Relaxed structures from a DFT study of a free-standing (110) film of 7 cation layers cut from monoclinic (P21/c) ZrO2; bare

They can include metastable forms, forms that only their symmetry keeps from distorting, and reference structures, such as a clean host or a free molecule. Many lattices were held, and may come from another functional. Learned potentials proposed many of the starting structures, and made any amorphous part.

A film (28 O and 14 Zr atoms), relaxed in r2SCAN+rVV10:
42
Lattice="5.2913 0 0 -0.8144 7.2829 0 0 0 25.8" pbc="T T F"
O 0.534 1.998 7.046
O 3.307 2.1 6.986
O 2.174 6.398 7.138
O -0.517 5.779 7.33
Zr 4.649 3.693 7.352
Zr 4.539 0.341 7.484
O 1.024 4.009 8.48
Zr 1.987 2.184 8.612
Zr 1.161 6.048 8.792
O 3.658 3.557 9.011
O 0.701 0.452 9.089
O 3.376 0.548 9.202
O 2.366 5.626 10.545
O -0.289 5.521 10.636
O 1.973 2.646 10.7
Zr 4.629 0.012 10.858
Zr 3.713 3.873 11.05
O 4.608 2.034 11.328
O 1.12 0.308 12.005
Zr 1.13 5.758 12.374
Zr 1.108 2.291 12.519
O 2.963 6.885 12.674
O 2.507 4.037 12.801
O -0.144 4.067 12.763
O 2.388 1.861 14.184
O 5.024 1.752 14.269
Zr 3.836 3.574 14.42
O 1.078 6.249 14.364
Zr 3.71 0.068 14.645
O 3.714 5.507 15.104
O 0.394 3.868 15.568
Zr 1.136 1.999 16.004
O 3.127 2.993 16.287
O 2.464 0.245 16.441
Zr 0.279 5.736 16.386
O 5.131 0.319 16.463
O 1.152 2.651 17.896
O 1.688 5.418 17.925
Zr 2.954 7.078 17.943
O 4.208 5.349 17.984
Zr 2.922 3.464 18.145
O 3.594 1.599 18.814

A film (28 O and 14 Zr atoms), relaxed in r2SCAN+rVV10:
42
Lattice="5.2913 0 0 -0.8144 7.2829 0 0 0 25.9" pbc="T T F"
O 0.524 2.002 7.039
O 3.296 2.108 6.98
O 2.16 6.409 7.127
Zr 4.639 3.697 7.349
O -0.532 5.784 7.328
Zr 4.528 0.349 7.477
O 1.021 4.017 8.466
Zr 1.977 2.19 8.605
Zr 1.151 6.055 8.78
O 3.656 3.553 9.013
O 0.689 0.457 9.082
O 3.364 0.554 9.195
O 2.355 5.627 10.528
O -0.3 5.519 10.63
O 1.954 2.657 10.693
Zr 4.618 0.018 10.849
Zr 3.696 3.877 11.056
O 4.589 2.037 11.329
O 1.109 0.315 11.992
Zr 1.11 5.753 12.347
Zr 1.092 2.302 12.51
O 2.948 6.882 12.657
O 2.48 4.048 12.797
O -0.176 4.066 12.772
O 2.4 1.881 14.159
O 5.044 1.742 14.282
O 1.042 6.257 14.331
Zr 3.8 3.565 14.451
Zr 3.71 0.077 14.628
O 3.634 5.485 15.108
O 0.339 3.864 15.569
Zr 1.124 1.961 15.996
Zr 0.278 5.796 16.29
O 2.471 0.286 16.362
O 5.112 0.262 16.427
O 3.071 2.944 16.37
O 0.537 2.553 17.831
O 1.448 5.611 17.924
Zr 2.879 6.92 17.943
O 4.149 5.243 17.999
Zr 4.022 3.149 18.088
O 3.498 1.38 18.92
